Relaxed structures from a DFT study of Mo on W's site at the 1/2⟨111⟩ edge dislocation in W (Im-3m)

They can include metastable forms and reference structures, such as a clean host or a free molecule. Learned potentials proposed many of the starting structures, and made any amorphous part.

The defect in the dipole's cell (MoW608), relaxed in PBEsol with the first 428 atoms held:
609
Lattice="39.8148 0 0 0.4843 31.2347 -2.5757 0 0 7.7272" pbc="T T T"
W 19.298 15.622 -1.289
W 0.711 15.689 -1.291
W 3.355 15.82 -1.294
W 16.659 15.759 -1.286
W 6.01 15.929 -1.294
W 14.012 15.882 -1.284
W 8.679 15.984 -1.291
W 11.351 15.967 -1.287
W 0.592 20.234 -1.29
W 3.272 20.339 -1.292
W 16.762 20.297 -1.286
W 5.967 20.417 -1.292
W 11.377 20.444 -1.288
W 14.076 20.389 -1.286
W 8.672 20.455 -1.29
W 0.388 24.712 -1.285
W 3.152 24.807 -1.289
W 16.925 24.777 -1.291
W 5.909 24.88 -1.291
W 8.663 24.918 -1.29
W 11.415 24.911 -1.289
W 14.168 24.861 -1.289
W 19.92 29.047 -1.291
W 40.011 29.091 -1.287
W 3.028 29.21 -1.289
W 17.08 29.177 -1.29
W 5.849 29.31 -1.29
W 14.257 29.289 -1.29
W 8.653 29.368 -1.291
W 11.45 29.361 -1.29
W 5.374 9.097 -0.057
W 7.901 9.272 -0.063
W 0.574 0.068 -0.001
W 17.627 0.074 -0.002
W 3.426 0.197 -0.001
W 14.772 0.211 -0.003
W 6.273 0.311 -0.003
W 11.928 0.324 0
W 9.102 0.365 -0.002
W 26.237 4.12 -0.001
W 29.012 4.095 0
W 31.789 4.123 0.001
W 23.455 4.192 0
W 34.573 4.195 0
W 20.657 4.295 0.002
W 37.372 4.295 -0.003
W 0.37 4.408 -0.006
W 17.84 4.415 0.005
W 3.21 4.536 -0.01
W 14.991 4.553 0.006
W 6.105 4.687 -0.01
W 12.079 4.715 -0.001
W 9.093 4.819 0
W 23.569 8.638 -0.002
W 26.292 8.576 -0.002
W 29.019 8.553 -0.001
W 31.748 8.574 0.001
W 34.474 8.634 0.002
W 20.855 8.729 0.001
W 37.193 8.722 -0.002
W 18.154 8.838 0.008
W 39.901 8.827 -0.008
W 2.76 8.949 -0.023
W 15.489 8.968 0.026
W 10.375 9.293 0.041
W 37.052 13.234 0.002
W 21.007 13.252 -0.003
W 18.364 13.384 -0.001
W 39.701 13.363 0
W 2.523 13.502 -0.004
W 15.731 13.528 0.002
W 5.157 13.643 -0.005
W 7.801 13.742 -0.004
W 13.098 13.666 0.002
W 10.452 13.753 0
W 18.472 17.949 0.001
W 39.592 17.923 -0.003
W 2.43 18.047 -0.005
W 5.097 18.148 -0.005
W 15.82 18.071 0.002
W 7.779 18.21 -0.003
W 10.468 18.217 0
W 13.151 18.166 0.002
W 2.308 22.552 -0.002
W 5.031 22.632 -0.004
W 15.933 22.578 -0.001
W 7.758 22.681 -0.003
W 10.486 22.687 -0.001
W 13.212 22.651 0
W 18.875 26.91 -0.005
W 39.164 26.873 0.003
W 2.158 26.983 0
W 16.072 27.02 -0.002
W 4.952 27.076 -0.002
W 7.733 27.134 -0.003
W 10.508 27.145 -0.002
W 13.285 27.104 -0.001
W 21.919 31.124 0
W 36.119 31.087 -0.002
W 38.972 31.217 -0.001
W 12.895 9.13 0.063
W 7.845 6.914 1.249
W 25.276 1.925 1.288
W 28.078 1.872 1.288
W 30.875 1.887 1.288
W 22.458 2.027 1.288
W 33.685 1.962 1.288
W 36.509 2.071 1.286
W 19.623 2.152 1.289
W 39.346 2.193 1.285
W 2.385 2.325 1.284
W 16.77 2.29 1.288
W 13.895 2.44 1.286
W 5.261 2.468 1.286
W 8.141 2.579 1.282
W 11.014 2.568 1.288
W 28.098 6.325 1.287
W 30.85 6.332 1.288
W 22.591 6.436 1.289
W 25.346 6.362 1.287
W 33.605 6.383 1.288
W 19.829 6.534 1.292
W 36.365 6.465 1.286
W 17.058 6.646 1.3
W 39.13 6.564 1.281
W 2.091 6.674 1.271
W 4.908 6.789 1.259
W 14.248 6.765 1.31
W 11.331 6.902 1.325
W 25.418 10.831 1.284
W 28.12 10.79 1.286
W 30.826 10.796 1.288
W 33.528 10.847 1.29
W 22.728 10.913 1.284
W 36.219 10.936 1.29
W 20.054 11.022 1.287
W 38.894 11.047 1.287
W 17.401 11.149 1.293
W 1.731 11.175 1.279
W 4.355 11.326 1.27
W 14.775 11.3 1.302
W 6.958 11.479 1.267
W 9.565 11.543 1.288
W 12.173 11.461 1.306
W 38.766 15.598 1.287
W 1.592 15.734 1.284
W 17.539 15.714 1.289
W 14.896 15.844 1.292
W 4.239 15.86 1.281
W 12.24 15.945 1.29
W 6.899 15.955 1.283
W 9.57 15.986 1.287
W 1.483 20.271 1.284
W 17.653 20.261 1.288
W 4.169 20.369 1.283
W 6.868 20.435 1.285
W 12.278 20.431 1.289
W 14.973 20.361 1.29
W 9.574 20.457 1.287
W 1.309 24.746 1.289
W 17.845 24.745 1.283
W 4.072 24.835 1.286
W 15.086 24.836 1.286
W 6.828 24.898 1.285
W 9.58 24.921 1.286
W 12.332 24.899 1.287
W 38.115 29.006 1.289
W 1.141 29.131 1.288
W 18.025 29.135 1.285
W 3.97 29.246 1.286
W 6.786 29.336 1.285
W 12.383 29.343 1.285
W 15.196 29.255 1.286
W 9.586 29.374 1.285
W 3.644 8.994 2.544
W 6.228 9.16 2.504
W 8.746 9.3 2.54
W 18.579 0.028 2.575
W 1.525 0.112 2.575
W 4.377 0.238 2.574
W 15.724 0.166 2.573
W 7.218 0.338 2.571
W 12.874 0.291 2.574
W 10.042 0.362 2.574
W 27.163 4.106 2.575
W 29.937 4.099 2.576
W 32.716 4.143 2.576
W 24.384 4.164 2.575
W 35.505 4.226 2.575
W 21.591 4.258 2.577
W 38.308 4.331 2.572
W 1.313 4.449 2.568
W 18.781 4.373 2.579
W 15.946 4.505 2.583
W 4.167 4.583 2.566
W 7.089 4.737 2.574
W 13.058 4.661 2.581
W 10.076 4.81 2.566
W 24.476 8.614 2.573
W 27.2 8.563 2.574
W 29.928 8.555 2.576
W 32.656 8.59 2.577
W 21.758 8.696 2.575
W 35.381 8.661 2.577
W 19.052 8.8 2.581
W 38.098 8.755 2.572
W 0.982 8.865 2.564
W 16.375 8.921 2.593
W 13.754 9.07 2.625
W 11.222 9.255 2.642
W 21.891 13.211 2.572
W 19.244 13.339 2.574
W 37.936 13.276 2.577
W 0.766 13.408 2.574
W 16.608 13.479 2.577
W 3.401 13.55 2.571
W 13.976 13.623 2.578
W 6.037 13.683 2.571
W 11.336 13.732 2.577
W 8.685 13.758 2.573
W 0.66 17.966 2.572
W 16.705 18.033 2.577
W 3.317 18.084 2.57
W 14.043 18.138 2.578
W 5.99 18.174 2.571
W 8.675 18.219 2.573
W 11.364 18.205 2.576
W 0.498 22.487 2.577
W 16.838 22.548 2.574
W 3.215 22.581 2.572
W 14.12 22.63 2.576
W 5.939 22.653 2.572
W 8.667 22.688 2.573
W 11.395 22.68 2.575
W 40.102 26.911 2.577
W 3.09 27.016 2.574
W 17.005 26.986 2.572
W 5.88 27.1 2.573
W 8.658 27.144 2.573
W 11.433 27.137 2.574
W 14.212 27.08 2.574
W 22.871 31.078 2.576
W 37.07 31.13 2.574
W 20.015 31.216 2.575
W 3.022 6.712 3.841
W 5.87 6.835 3.829
W 5.223 11.382 3.842
W 7.826 11.514 3.846
W 26.212 1.9 3.864
W 29.01 1.869 3.864
W 31.81 1.906 3.864
W 23.399 1.989 3.863
W 34.625 1.996 3.863
W 20.57 2.109 3.864
W 37.454 2.111 3.861
W 0.48 2.236 3.86
W 17.724 2.243 3.864
W 3.342 2.372 3.86
W 14.856 2.39 3.862
W 6.223 2.512 3.862
W 11.973 2.532 3.86
W 9.099 2.584 3.859
W 26.263 6.345 3.862
W 29.015 6.322 3.863
W 31.768 6.345 3.864
W 23.51 6.408 3.863
W 34.524 6.407 3.863
W 20.75 6.499 3.866
W 37.286 6.497 3.86
W 0.238 6.599 3.854
W 17.984 6.607 3.872
W 15.193 6.724 3.884
W 8.96 6.919 3.85
W 12.319 6.864 3.899
W 26.318 10.813 3.861
W 29.022 10.786 3.862
W 31.728 10.808 3.864
W 23.624 10.882 3.859
W 34.427 10.874 3.866
W 20.943 10.983 3.861
W 37.113 10.971 3.865
W 18.283 11.105 3.866
W 39.78 11.088 3.86
W 2.609 11.222 3.852
W 15.648 11.246 3.874
W 13.041 11.413 3.883
W 10.437 11.53 3.874
W 39.646 15.643 3.862
W 18.419 15.668 3.863
W 2.473 15.778 3.858
W 15.778 15.802 3.867
W 5.124 15.897 3.857
W 13.127 15.916 3.867
W 7.788 15.974 3.86
W 10.46 15.981 3.864
W 2.377 20.306 3.859
W 15.868 20.331 3.865
W 5.068 20.395 3.859
W 7.77 20.447 3.861
W 13.178 20.412 3.865
W 10.476 20.453 3.863
W 2.231 24.778 3.863
W 16.005 24.808 3.861
W 4.99 24.859 3.861
W 7.746 24.911 3.861
W 10.498 24.919 3.862
W 13.25 24.882 3.862
W 39.063 29.049 3.864
W 18.971 29.092 3.86
W 2.086 29.171 3.863
W 16.137 29.217 3.861
W 4.91 29.28 3.861
W 13.319 29.319 3.861
W 7.72 29.356 3.861
W 10.518 29.371 3.861
W 16.676 0.12 5.149
W 5.325 0.277 5.149
W 13.822 0.253 5.149
W 8.161 0.356 5.148
W 36.438 4.259 5.149
W 39.246 4.369 5.146
W 2.259 4.491 5.142
W 5.133 4.634 5.141
W 11.078 4.768 5.137
W 25.384 8.593 5.149
W 39.001 8.79 5.146
W 1.873 8.905 5.135
W 4.513 9.043 5.108
W 7.064 9.223 5.073
W 20.125 13.295 5.148
W 1.645 13.455 5.149
W 4.278 13.598 5.146
W 6.918 13.717 5.147
W 1.544 18.008 5.147
W 4.206 18.118 5.146
W 6.884 18.195 5.147
W 17.742 22.515 5.148
W 4.122 22.608 5.147
W 6.848 22.669 5.148
W 17.939 26.949 5.147
W 6.806 27.119 5.148
W 9.583 27.148 5.149
W 15.141 27.052 5.149
W 39.438 0.025 5.15
W 2.475 0.155 5.151
W 10.984 0.347 5.151
W 25.311 4.14 5.151
W 28.088 4.098 5.151
W 30.863 4.108 5.152
W 22.524 4.224 5.152
W 33.644 4.167 5.151
W 19.72 4.334 5.154
W 16.896 4.459 5.158
W 14.028 4.606 5.156
W 8.095 4.783 5.159
W 28.11 8.556 5.15
W 30.838 8.562 5.152
W 33.565 8.611 5.153
W 22.663 8.666 5.15
W 36.287 8.69 5.151
W 19.952 8.763 5.154
W 17.263 8.878 5.163
W 14.616 9.017 5.187
W 12.057 9.2 5.225
W 9.556 9.3 5.156
W 36.167 13.195 5.154
W 38.819 13.319 5.152
W 17.486 13.431 5.151
W 14.854 13.577 5.154
W 12.218 13.703 5.154
W 9.568 13.762 5.15
W 17.589 17.992 5.153
W 14.932 18.106 5.154
W 9.572 18.221 5.15
W 12.259 18.189 5.153
W 1.403 22.52 5.151
W 15.027 22.606 5.151
W 9.577 22.69 5.15
W 12.304 22.668 5.151
W 1.223 26.947 5.152
W 4.022 27.047 5.15
W 12.358 27.123 5.15
W 35.168 31.045 5.15
W 20.968 31.17 5.151
W 38.021 31.173 5.15
W 27.145 1.883 6.44
W 29.943 1.875 6.44
W 32.746 1.932 6.439
W 24.338 1.955 6.439
W 35.567 2.032 6.438
W 21.515 2.067 6.44
W 18.675 2.197 6.44
W 38.399 2.151 6.436
W 1.431 2.28 6.436
W 15.814 2.339 6.439
W 4.301 2.42 6.437
W 12.933 2.49 6.436
W 7.182 2.55 6.436
W 10.057 2.582 6.439
W 27.181 6.332 6.438
W 29.933 6.325 6.439
W 24.428 6.383 6.439
W 32.686 6.362 6.44
W 35.444 6.435 6.438
W 21.671 6.467 6.441
W 38.208 6.53 6.435
W 1.163 6.636 6.426
W 18.907 6.569 6.446
W 3.961 6.749 6.413
W 6.849 6.882 6.393
W 27.219 10.799 6.437
W 29.924 10.788 6.439
W 32.629 10.825 6.441
W 21.835 10.947 6.436
W 24.52 10.855 6.435
W 35.324 10.903 6.442
W 38.005 11.008 6.439
W 0.849 11.131 6.433
W 19.167 11.063 6.44
W 16.523 11.196 6.447
W 3.483 11.273 6.424
W 6.089 11.435 6.417
W 8.694 11.537 6.429
W 16.128 6.685 6.456
W 13.293 6.811 6.466
W 10.273 6.922 6.451
W 13.906 11.357 6.457
W 11.304 11.501 6.455
W 27.293 19.741 -1.306
W 29.901 19.708 -1.279
W 32.505 19.808 -1.267
W 24.693 19.889 -1.306
W 22.076 20.049 -1.297
W 35.112 19.969 -1.275
W 37.747 20.111 -1.284
W 19.431 20.182 -1.29
W 28.316 24.318 -1.304
W 25.302 24.434 -1.316
W 34.632 24.492 -1.264
W 22.469 24.558 -1.306
W 37.431 24.605 -1.277
W 19.689 24.674 -1.296
W 28.538 28.66 -1.289
W 31.412 28.691 -1.287
W 25.662 28.754 -1.286
W 34.293 28.821 -1.287
W 22.781 28.905 -1.289
W 37.163 28.962 -1.286
W 31.741 24.357 -1.242
W 26.56 22.046 -0.074
W 29.024 13.022 -0.001
W 31.712 13.047 0.002
W 23.664 13.138 -0.004
W 26.337 13.055 -0.004
W 34.39 13.124 0.003
W 26.38 17.541 -0.003
W 29.028 17.482 -0.001
W 31.678 17.525 0.002
W 34.318 17.644 0.003
W 23.743 17.668 -0.004
W 21.112 17.814 -0.001
W 36.951 17.787 0.001
Mo 29.045 21.933 -0.008
W 23.991 22.229 -0.037
W 34.074 22.2 0.041
W 36.72 22.337 0.015
W 21.337 22.366 -0.014
W 18.646 22.48 -0.004
W 39.409 22.451 0.004
W 27.516 26.474 0.011
W 30.496 26.456 -0.008
W 24.567 26.638 -0.006
W 33.461 26.606 0.008
W 21.7 26.784 -0.008
W 36.335 26.75 0.008
W 27.611 30.896 -0.001
W 30.434 30.886 0.002
W 24.773 30.991 0
W 33.269 30.965 0.001
W 31.516 22.019 0.076
W 26.277 24.378 1.249
W 25.469 15.328 1.283
W 28.136 15.262 1.285
W 30.808 15.269 1.289
W 33.473 15.345 1.292
W 22.818 15.443 1.283
W 36.123 15.464 1.291
W 20.178 15.576 1.286
W 28.163 19.717 1.275
W 30.772 19.725 1.303
W 25.56 19.833 1.266
W 33.372 19.86 1.307
W 22.951 19.999 1.275
W 35.987 20.02 1.297
W 20.315 20.139 1.283
W 38.63 20.154 1.289
W 29.62 24.32 1.302
W 32.723 24.407 1.321
W 23.404 24.519 1.266
W 35.572 24.53 1.308
W 20.613 24.636 1.277
W 38.357 24.642 1.296
W 26.622 28.712 1.289
W 29.496 28.658 1.291
W 32.371 28.729 1.287
W 23.739 28.854 1.287
W 35.252 28.869 1.289
W 20.871 29.001 1.285
W 27.376 21.99 2.511
W 24.846 22.174 2.527
W 27.232 13.038 2.573
W 29.921 13.024 2.576
W 24.554 13.106 2.571
W 32.606 13.068 2.578
W 35.279 13.158 2.579
W 27.261 17.511 2.572
W 29.912 17.485 2.576
W 24.621 17.621 2.571
W 32.56 17.558 2.578
W 35.196 17.692 2.578
W 21.989 17.766 2.573
W 37.83 17.834 2.575
W 19.353 17.905 2.576
W 29.851 21.941 2.607
W 32.367 22.081 2.642
W 34.951 22.247 2.605
W 22.224 22.323 2.557
W 19.546 22.444 2.569
W 37.613 22.377 2.586
W 28.518 26.432 2.583
W 31.504 26.503 2.575
W 25.537 26.582 2.568
W 22.65 26.739 2.567
W 34.426 26.658 2.584
W 37.282 26.793 2.582
W 19.814 26.87 2.57
W 28.553 30.881 2.576
W 31.377 30.903 2.578
W 25.721 30.952 2.575
W 34.218 31.003 2.575
W 26.426 19.783 3.844
W 23.823 19.945 3.848
W 27.263 24.341 3.826
W 24.347 24.479 3.84
W 21.538 24.598 3.85
W 26.357 15.299 3.859
W 29.026 15.256 3.863
W 31.697 15.288 3.866
W 23.701 15.401 3.858
W 34.358 15.382 3.868
W 21.058 15.531 3.86
W 37.005 15.508 3.865
W 29.032 19.699 3.861
W 31.638 19.762 3.882
W 34.241 19.915 3.88
W 21.196 20.095 3.857
W 36.865 20.067 3.87
W 18.543 20.222 3.863
W 39.517 20.195 3.863
W 30.745 24.328 3.898
W 33.685 24.452 3.89
W 36.504 24.568 3.879
W 18.767 24.71 3.858
W 39.28 24.678 3.869
W 27.581 28.675 3.862
W 30.453 28.663 3.868
W 24.7 28.803 3.863
W 33.333 28.773 3.864
W 36.209 28.917 3.865
W 21.825 28.954 3.861
W 28.128 13.027 5.149
W 25.445 13.078 5.147
W 22.777 13.173 5.147
W 28.145 17.491 5.15
W 25.499 17.577 5.147
W 22.866 17.717 5.148
W 38.711 17.879 5.15
W 28.226 21.949 5.109
W 25.707 22.115 5.091
W 23.11 22.277 5.125
W 20.444 22.405 5.142
W 23.604 26.691 5.143
W 20.756 26.828 5.145
W 26.667 30.92 5.15
W 30.817 13.032 5.153
W 33.499 13.094 5.154
W 30.796 17.5 5.153
W 33.439 17.599 5.154
W 36.073 17.74 5.153
W 20.233 17.86 5.151
W 30.698 21.969 5.209
W 33.222 22.144 5.206
W 35.835 22.293 5.173
W 38.51 22.415 5.158
W 29.5 26.422 5.15
W 26.515 26.528 5.151
W 32.487 26.553 5.16
W 35.384 26.705 5.16
W 38.224 26.833 5.156
W 29.493 30.877 5.152
W 32.322 30.93 5.153
W 23.823 31.033 5.152
W 27.245 15.276 6.436
W 29.917 15.258 6.44
W 32.586 15.313 6.443
W 24.584 15.362 6.434
W 35.241 15.422 6.443
W 21.937 15.486 6.435
W 37.885 15.553 6.44
